Relaxed structures from a DFT study of WOCl4 adsorbed on hydroxylated monoclinic ZrO2(-111), with 4.5 bridging OH per nm²

They can include metastable forms and reference structures, such as a clean host or a free molecule. Learned potentials proposed many of the starting structures, and made any amorphous part.

A slab (Cl4H12O79WZr36), relaxed in r2SCAN+rVV10 with the first 45 atoms held:
132
Lattice="11.9703 0 0 -4.9808 11.1149 0 0 0 31" pbc="T T F"
H 0.136 2.003 5.001
H 6.455 5.707 5.001
H 0.808 9.414 5
H 7.439 2.711 5.131
H 1.79 6.416 5.131
H -3.862 10.115 5.135
O -0.314 2.757 5.399
O 6.005 6.461 5.4
O 0.357 10.167 5.4
O 7.946 3.331 5.665
O 2.297 7.037 5.664
O -3.355 10.739 5.665
O 10.665 0.424 6.316
O 5.014 4.129 6.315
O -0.636 7.834 6.316
O 4.149 0.677 6.63
O 8.146 0.699 6.563
Zr 9.684 2.355 6.648
O -1.501 4.382 6.631
O 2.496 4.404 6.561
Zr 4.033 6.059 6.648
O -3.155 8.109 6.562
O 4.819 8.087 6.63
Zr -1.617 9.764 6.647
Zr 3.741 2.632 7.046
Zr -1.91 6.337 7.046
Zr 4.411 10.042 7.046
Zr 6.226 0.108 7.101
Zr 0.575 3.813 7.1
Zr 6.894 7.518 7.101
O 1.75 2.014 7.175
O 8.07 5.719 7.178
O 2.42 9.424 7.178
Zr 0.501 0.4 7.405
Zr 6.821 4.106 7.405
Zr 1.17 7.811 7.405
O 5.89 2.14 7.743
O 0.24 5.845 7.743
O 6.559 9.55 7.743
O -0.659 2.231 8.026
O 5.661 5.936 8.027
O 0.011 9.641 8.027
O 8.57 3.07 8.241
O 2.919 6.775 8.241
O -2.731 10.48 8.24
O 3.801 3.025 8.975
O -1.854 6.713 8.986
O 4.471 10.431 8.992
O 6.692 0.191 9.316
O 1.021 3.904 9.31
O 7.352 7.593 9.324
O 0.235 0.317 9.543
O 6.569 4.019 9.548
O 0.917 7.736 9.546
Zr 5.559 2.027 9.832
Zr -0.089 5.744 9.842
Zr 6.22 9.447 9.871
O 4.244 0.465 9.991
O -1.405 4.17 10.043
O 4.913 7.873 10.005
Zr -0.278 2.337 10.171
Zr 6.04 6.039 10.176
Zr 0.391 9.759 10.167
Zr -2.683 10.969 10.248
Zr 8.627 3.55 10.278
Zr 2.972 7.271 10.259
O 9.748 1.73 10.443
O 4.093 5.436 10.419
O -1.555 9.138 10.413
Zr 8.454 0.14 10.597
Zr 2.77 3.872 10.56
Zr -2.878 7.573 10.576
O 1.774 1.885 10.853
O 8.114 5.557 10.906
O 2.451 9.302 10.906
O 7.298 1.983 11.095
O 1.65 5.707 11.095
O -3.991 9.405 11.09
O 4.509 2.868 11.409
O -1.11 6.607 11.431
O 5.207 10.282 11.476
O -0.241 2.811 12.222
O 6.098 6.557 12.191
O 0.459 10.279 12.188
O 3.338 7.36 12.385
O -2.308 11.07 12.373
O 9.007 3.602 12.51
O 8.195 0.119 12.733
O 2.442 3.761 12.657
O -3.215 7.468 12.675
Zr 1.55 1.755 13.002
Zr 7.837 5.485 13.038
Zr 2.172 9.201 13.042
O 0.225 0.177 13.143
O 6.53 3.902 13.121
O 0.936 7.604 13.243
Zr 7.639 2.086 13.262
Zr 4.546 3.277 13.342
Zr 2.142 5.808 13.305
Zr -3.565 9.504 13.294
Zr -1.074 7.013 13.362
Zr 5.275 10.665 13.498
O 5.774 1.51 13.773
Zr -1.191 3.694 13.812
O 0.178 5.24 13.769
O 4.175 5.235 13.767
Zr 4.967 7.258 13.778
O 6.475 8.905 13.788
O -1.477 8.955 13.763
Zr -0.694 10.96 13.786
O 3.317 1.756 14.102
O -2.333 5.499 14.097
O 3.98 9.156 14.088
O 9.613 1.64 14.36
O 0.516 2.583 14.629
O 6.689 6.25 14.74
O 1.032 9.992 14.727
O 3.001 6.85 15.012
O -2.726 10.551 14.985
O 7.957 2.997 15.213
H 1.579 10.506 15.345
H 1.765 0.109 15.47
H 7.169 6.658 15.467
H 2.559 7.58 15.46
H 0.627 2.533 15.581
H 7.312 3.467 15.765
O 7.918 0.347 16.087
Cl 5.938 11.078 16.057
W 9.013 1.627 16.325
Cl -1.396 3.681 16.464
Cl 7.461 2.8 17.787
Cl 9.819 1.187 18.47

A slab (Cl4H12O79WZr36), relaxed in r2SCAN+rVV10 with the first 45 atoms held:
132
Lattice="11.9703 0 0 -4.9808 11.1149 0 0 0 31" pbc="T T F"
H 0.136 2.003 5.001
H 6.455 5.707 5.001
H 0.808 9.414 5
H 7.439 2.711 5.131
H 1.79 6.416 5.131
H -3.862 10.115 5.135
O -0.314 2.757 5.399
O 6.005 6.461 5.4
O 0.357 10.167 5.4
O 7.946 3.331 5.665
O 2.297 7.037 5.664
O -3.355 10.739 5.665
O 10.665 0.424 6.316
O 5.014 4.129 6.315
O -0.636 7.834 6.316
O 4.149 0.677 6.63
O 8.146 0.699 6.563
Zr 9.684 2.355 6.648
O -1.501 4.382 6.631
O 2.496 4.404 6.561
Zr 4.033 6.059 6.648
O -3.155 8.109 6.562
O 4.819 8.087 6.63
Zr -1.617 9.764 6.647
Zr 3.741 2.632 7.046
Zr -1.91 6.337 7.046
Zr 4.411 10.042 7.046
Zr 6.226 0.108 7.101
Zr 0.575 3.813 7.1
Zr 6.894 7.518 7.101
O 1.75 2.014 7.175
O 8.07 5.719 7.178
O 2.42 9.424 7.178
Zr 0.501 0.4 7.405
Zr 6.821 4.106 7.405
Zr 1.17 7.811 7.405
O 5.89 2.14 7.743
O 0.24 5.845 7.743
O 6.559 9.55 7.743
O -0.659 2.231 8.026
O 5.661 5.936 8.027
O 0.011 9.641 8.027
O 8.57 3.07 8.241
O 2.919 6.775 8.241
O -2.731 10.48 8.24
O 3.804 3.027 8.973
O -1.856 6.712 8.987
O 4.471 10.432 8.994
O 6.693 0.193 9.315
O 1.02 3.905 9.308
O 7.352 7.593 9.327
O 0.235 0.315 9.543
O 6.57 4.019 9.549
O 0.915 7.735 9.544
Zr 5.562 2.026 9.833
Zr -0.091 5.744 9.841
Zr 6.216 9.449 9.875
O 4.244 0.465 9.989
O -1.406 4.169 10.045
O 4.914 7.873 10.007
Zr -0.276 2.335 10.162
Zr 6.041 6.04 10.179
Zr 0.39 9.759 10.166
Zr -2.681 10.967 10.246
Zr 8.625 3.548 10.282
Zr 2.971 7.273 10.258
O 9.749 1.731 10.444
O 4.094 5.438 10.42
O -1.557 9.135 10.412
Zr 8.453 0.144 10.6
Zr 2.772 3.874 10.555
Zr -2.88 7.571 10.579
O 1.781 1.884 10.844
O 8.112 5.555 10.913
O 2.451 9.301 10.9
O 7.299 1.985 11.101
O 1.651 5.71 11.091
O -3.994 9.404 11.095
O 4.513 2.872 11.407
O -1.116 6.601 11.434
O 5.207 10.287 11.486
O -0.226 2.811 12.205
O 6.1 6.556 12.198
O 0.455 10.278 12.18
O 3.343 7.364 12.383
O -2.311 11.071 12.369
O 9.005 3.607 12.52
O 2.447 3.766 12.65
O 8.18 0.113 12.728
O -3.218 7.465 12.681
Zr 1.556 1.754 12.99
Zr 7.84 5.482 13.048
Zr 2.172 9.204 13.036
O 0.223 0.186 13.147
O 6.533 3.897 13.143
O 0.935 7.606 13.229
Zr 7.636 2.077 13.289
Zr 4.546 3.279 13.339
Zr 2.15 5.815 13.297
Zr -3.573 9.506 13.298
Zr -1.075 7.021 13.363
Zr 5.265 10.676 13.511
O 5.764 1.501 13.762
Zr -1.168 3.709 13.78
O 4.175 5.237 13.77
O 0.184 5.252 13.762
Zr 4.97 7.263 13.783
O 6.474 8.917 13.814
O -1.485 8.957 13.759
Zr -0.699 10.962 13.778
O 3.314 1.761 14.1
O -2.327 5.497 14.118
O 3.979 9.161 14.091
O 9.591 1.614 14.332
O 0.547 2.623 14.618
O 6.69 6.254 14.745
O 1.01 9.975 14.707
O 3.002 6.858 15.009
O -2.726 10.555 14.983
O 7.921 2.955 15.256
H 1.53 10.484 15.357
H 1.757 0.108 15.468
H 7.168 6.649 15.481
H 2.567 7.594 15.454
H 0.704 2.576 15.564
H 7.311 3.451 15.822
O -1.476 3.409 15.949
Cl 10.985 0.084 16.065
W 9.426 2.075 16.342
Cl 7.816 0.294 16.672
Cl 8.078 3.402 17.847
Cl 10.426 1.724 18.419

A slab (Cl4H12O79WZr36), relaxed in r2SCAN+rVV10 with the first 45 atoms held:
132
Lattice="11.9703 0 0 -4.9808 11.1149 0 0 0 31" pbc="T T F"
H 0.136 2.003 5.001
H 6.455 5.707 5.001
H 0.808 9.414 5
H 7.439 2.711 5.131
H 1.79 6.416 5.131
H -3.862 10.115 5.135
O -0.314 2.757 5.399
O 6.005 6.461 5.4
O 0.357 10.167 5.4
O 7.946 3.331 5.665
O 2.297 7.037 5.664
O -3.355 10.739 5.665
O 10.665 0.424 6.316
O 5.014 4.129 6.315
O -0.636 7.834 6.316
O 4.149 0.677 6.63
O 8.146 0.699 6.563
Zr 9.684 2.355 6.648
O -1.501 4.382 6.631
O 2.496 4.404 6.561
Zr 4.033 6.059 6.648
O -3.155 8.109 6.562
O 4.819 8.087 6.63
Zr -1.617 9.764 6.647
Zr 3.741 2.632 7.046
Zr -1.91 6.337 7.046
Zr 4.411 10.042 7.046
Zr 6.226 0.108 7.101
Zr 0.575 3.813 7.1
Zr 6.894 7.518 7.101
O 1.75 2.014 7.175
O 8.07 5.719 7.178
O 2.42 9.424 7.178
Zr 0.501 0.4 7.405
Zr 6.821 4.106 7.405
Zr 1.17 7.811 7.405
O 5.89 2.14 7.743
O 0.24 5.845 7.743
O 6.559 9.55 7.743
O -0.659 2.231 8.026
O 5.661 5.936 8.027
O 0.011 9.641 8.027
O 8.57 3.07 8.241
O 2.919 6.775 8.241
O -2.731 10.48 8.24
O 3.802 3.047 8.971
O -1.863 6.712 8.993
O 4.483 10.44 8.98
O 6.677 0.185 9.318
O 1.043 3.909 9.317
O 7.35 7.593 9.316
O 6.563 4.031 9.537
O 0.25 0.324 9.555
O 0.917 7.726 9.551
Zr 5.551 2.027 9.845
Zr -0.102 5.746 9.832
Zr 6.235 9.444 9.85
O 4.238 0.45 9.997
O -1.405 4.179 9.993
O 4.915 7.878 9.998
Zr -0.274 2.352 10.157
Zr 6.056 6.03 10.17
Zr 0.373 9.753 10.204
Zr 8.618 3.586 10.256
Zr 2.984 7.285 10.257
Zr -2.679 10.962 10.28
O 9.763 1.736 10.45
O -1.577 9.129 10.421
Zr 8.43 0.161 10.55
O 4.104 5.448 10.466
Zr 2.817 3.847 10.586
Zr -2.893 7.553 10.605
O 1.774 1.907 10.913
O 8.096 5.584 10.92
O 2.454 9.293 10.883
O 7.321 2 11.053
O 1.641 5.701 11.111
O -4.017 9.385 11.103
O 4.477 2.807 11.388
O 5.184 10.272 11.449
O -1.09 6.623 11.45
O -0.2 2.928 12.185
O 6.119 6.639 12.185
O 0.423 10.194 12.236
O 9.009 3.662 12.379
O 3.337 7.372 12.431
O -2.34 11.034 12.399
O 8.12 0.1 12.657
O -3.219 7.46 12.72
O 2.635 3.881 12.768
O 6.449 3.944 12.869
Zr 1.501 1.763 13.037
Zr 2.167 9.242 13.036
O 0.196 0.231 13.131
Zr 7.839 5.42 13.14
Zr 7.716 2.121 13.215
Zr 1.964 5.814 13.203
Zr -3.547 9.524 13.306
Zr 4.636 3.146 13.414
Zr -1.094 7.022 13.393
O 0.936 7.608 13.36
Zr 5.213 10.776 13.379
O 5.814 1.494 13.633
Zr -1.324 3.575 13.747
Zr 5.104 7.468 13.675
O 0.17 5.215 13.812
O 6.472 9.01 13.826
O 9.752 1.608 13.925
O -1.505 8.954 13.866
O 3.282 1.724 14.016
Zr -0.72 10.942 13.976
O -2.264 5.488 14.088
O 3.971 9.225 14.124
O 3.664 6.005 14.531
O 0.371 2.57 14.718
O 8.217 3.565 14.733
O 6.583 6.273 14.714
O 1.123 10.018 14.703
O -2.836 10.587 14.983
H 0.921 2.995 15.397
O 5.068 3.638 15.442
H 3.7 5.534 15.377
H 6.446 5.784 15.533
H 1.787 0.156 15.558
H 1.396 10.292 15.584
H 7.932 3.478 15.655
Cl 4.549 0.683 16.483
Cl 2.508 3.851 16.761
W 4.878 3.465 17.223
Cl 7.038 2.678 17.588
O 5.179 5.064 17.694
Cl 4.13 2.54 19.197

A slab (Cl4H12O79WZr36), relaxed in r2SCAN+rVV10 with the first 45 atoms held:
132
Lattice="11.9703 0 0 -4.9808 11.1149 0 0 0 31" pbc="T T F"
H 0.136 2.003 5.001
H 6.455 5.707 5.001
H 0.808 9.414 5
H 7.439 2.711 5.131
H 1.79 6.416 5.131
H -3.862 10.115 5.135
O -0.314 2.757 5.399
O 6.005 6.461 5.4
O 0.357 10.167 5.4
O 7.946 3.331 5.665
O 2.297 7.037 5.664
O -3.355 10.739 5.665
O 10.665 0.424 6.316
O 5.014 4.129 6.315
O -0.636 7.834 6.316
O 4.149 0.677 6.63
O 8.146 0.699 6.563
Zr 9.684 2.355 6.648
O -1.501 4.382 6.631
O 2.496 4.404 6.561
Zr 4.033 6.059 6.648
O -3.155 8.109 6.562
O 4.819 8.087 6.63
Zr -1.617 9.764 6.647
Zr 3.741 2.632 7.046
Zr -1.91 6.337 7.046
Zr 4.411 10.042 7.046
Zr 6.226 0.108 7.101
Zr 0.575 3.813 7.1
Zr 6.894 7.518 7.101
O 1.75 2.014 7.175
O 8.07 5.719 7.178
O 2.42 9.424 7.178
Zr 0.501 0.4 7.405
Zr 6.821 4.106 7.405
Zr 1.17 7.811 7.405
O 5.89 2.14 7.743
O 0.24 5.845 7.743
O 6.559 9.55 7.743
O -0.659 2.231 8.026
O 5.661 5.936 8.027
O 0.011 9.641 8.027
O 8.57 3.07 8.241
O 2.919 6.775 8.241
O -2.731 10.48 8.24
O 3.794 3.016 8.989
O -1.863 6.701 8.99
O 4.474 10.435 8.979
O 6.679 0.191 9.325
O 1.043 3.902 9.325
O 7.348 7.591 9.305
O 6.562 4.024 9.536
O 0.254 0.327 9.559
O 0.911 7.716 9.553
Zr -0.101 5.734 9.836
Zr 6.239 9.444 9.837
Zr 5.556 2.028 9.855
O 4.246 0.458 10.04
O -1.408 4.173 10.011
O 4.917 7.877 10.012
Zr 6.04 6.034 10.14
Zr -0.27 2.353 10.177
Zr 0.379 9.749 10.208
Zr 8.619 3.56 10.256
Zr 2.975 7.276 10.256
Zr -2.678 10.957 10.288
O 9.754 1.732 10.428
O 4.088 5.447 10.421
O -1.573 9.121 10.4
Zr 8.423 0.161 10.566
Zr 2.824 3.844 10.611
Zr -2.884 7.561 10.585
O 1.797 1.895 10.929
O 8.072 5.579 10.902
O 2.454 9.283 10.872
O 7.317 2.006 11.093
O 1.637 5.682 11.116
O -4.015 9.377 11.091
O 4.565 2.904 11.425
O 5.19 10.27 11.425
O -1.113 6.598 11.451
O -0.199 2.893 12.193
O 6.06 6.513 12.189
O 0.412 10.144 12.238
O 8.955 3.676 12.399
O 3.316 7.349 12.422
O -2.334 10.993 12.402
O 8.094 0.043 12.666
O -3.23 7.45 12.694
O 2.635 3.861 12.787
Zr 1.485 1.748 13.046
Zr 2.164 9.202 13.031
Zr 7.823 5.468 13.057
O 0.237 0.175 13.193
Zr 1.941 5.792 13.213
Zr 7.781 2.076 13.299
O 6.553 3.874 13.343
O 0.905 7.57 13.332
Zr -3.526 9.504 13.325
Zr 5.235 10.697 13.35
Zr -1.121 6.97 13.402
Zr 4.652 3.051 13.471
O 5.819 1.414 13.627
O 9.849 1.533 13.675
Zr 5.077 7.42 13.693
Zr -1.368 3.547 13.801
O 0.115 5.198 13.817
O 6.48 8.938 13.769
O -1.497 8.9 13.86
O 3.274 1.654 14.023
Zr -0.699 10.886 13.986
O -2.371 5.459 14.135
O 3.974 9.177 14.125
O 3.592 6.066 14.57
O 0.351 2.567 14.707
O 6.587 6.286 14.717
O 1.121 9.924 14.715
O 8.698 3.059 15
O -2.756 10.52 15.032
H 3.823 5.373 15.22
H 0.823 2.797 15.524
O 4.35 3.719 15.485
H 6.53 5.756 15.527
H 1.879 0.118 15.581
H 8.202 3.659 15.575
H 1.426 10.26 15.565
Cl 4.818 0.736 16.458
Cl 2.125 2.552 17.273
W 4.302 3.455 17.286
Cl 6.643 3.951 17.257
O 3.809 4.985 17.795
Cl 4.714 2.419 19.299
